Crystal record: SrH4O2BrCl (Cm)

This crystal was modelled from SrH4O2Br2 (C2/m; itself a constructed crystal) by replacing 50% of the Br by Cl in an ordered pattern.

Method
VASP relaxed the cell in PBEsol, with PBE PAW potentials (H, O, Cl, Br, Sr_sv), a 520 eV cutoff, Gaussian smearing of 0.02 eV. A copy was also relaxed with the hybrid HSE06 (VASP).

Computing times, on virtual CPUs of a shared AMD EPYC server
Method | k-points | One run
PBEsol (VASP) | 4×4×6 | not given
r2SCAN (our DFT code) | 4×4×6 | 24 s on 1 CPU
MS0 (VASP) | 4×4×6 | not given
HSEsol (our DFT code) | 3×3×4 | 61 s on 1 CPU
HSE06 (VASP) | 3×3×4 | not given
One run is the wall time to compute the 9-atom cell from scratch, at fixed geometry with those k-points, plus any analysis of its bands, orbitals and charges, which differs between methods. Semilocal runs correct the energies, forces and stresses of HSEsol (our DFT code) and HSE06 (VASP) for a coarse k-mesh, and a single run's time leaves them out.

The cell's proportions changed by 30% as it relaxed. Relaxed with PBEsol (our DFT code) in place of PBEsol (VASP), this cell has proportions that differ by 4%, so its geometry is uncertain. The formation energy's elemental references include the Br2 molecule. The HSE06 k-mesh is coarse, which can put its gap about 0.05 eV off.

Structure
The crystal is monoclinic (Cm). Its primitive cell in POSCAR format:
SrH4O2BrCl
1.0
4.0176 -4.6305 0.1195
4.0176 4.6305 0.1195
-1.1497 0 4.2754
H O Cl Br Sr
4 2 1 1 1
Direct
0.7443 0.4077 0.1335
0.2469 0.5896 0.8472
0.5896 0.2469 0.8472
0.4077 0.7443 0.1335
0.733 0.263 0.9923
0.263 0.733 0.9923
0.2532 0.2532 0.6172
0.747 0.747 0.415
0.0153 0.0153 0.0219

Stability
At 0 K, PBEsol finds no imaginary vibration at the zone centre, though local-orbital vdW-DF-C09 in the program SIESTA finds a vibration that is very soft or unstable.

Properties
Property | Method and value
Band gap (eV) | PBEsol gives 4.87, HSE06 gives 6.14
Formation energy (eV/atom) | PBEsol gives −1.538, HSE06 gives −1.556
Volume per atom (Å³) | PBEsol gives 17.82, HSE06 gives 19.72
Mean static permittivity | PBEsol gives 4.9

In PBEsol the valence edge is mainly Br p. In our DFT code, PBEsol gives a volume per atom of 18.43 Å³. LDA in our DFT code disagrees on the volume per atom, giving 16.05 Å³. The hybrid HSE06 in our DFT code has no result, as it relaxes the crystal to another structure. The machine-learned potential MACE-MPA-0 has no result, as it relaxes the crystal to another structure.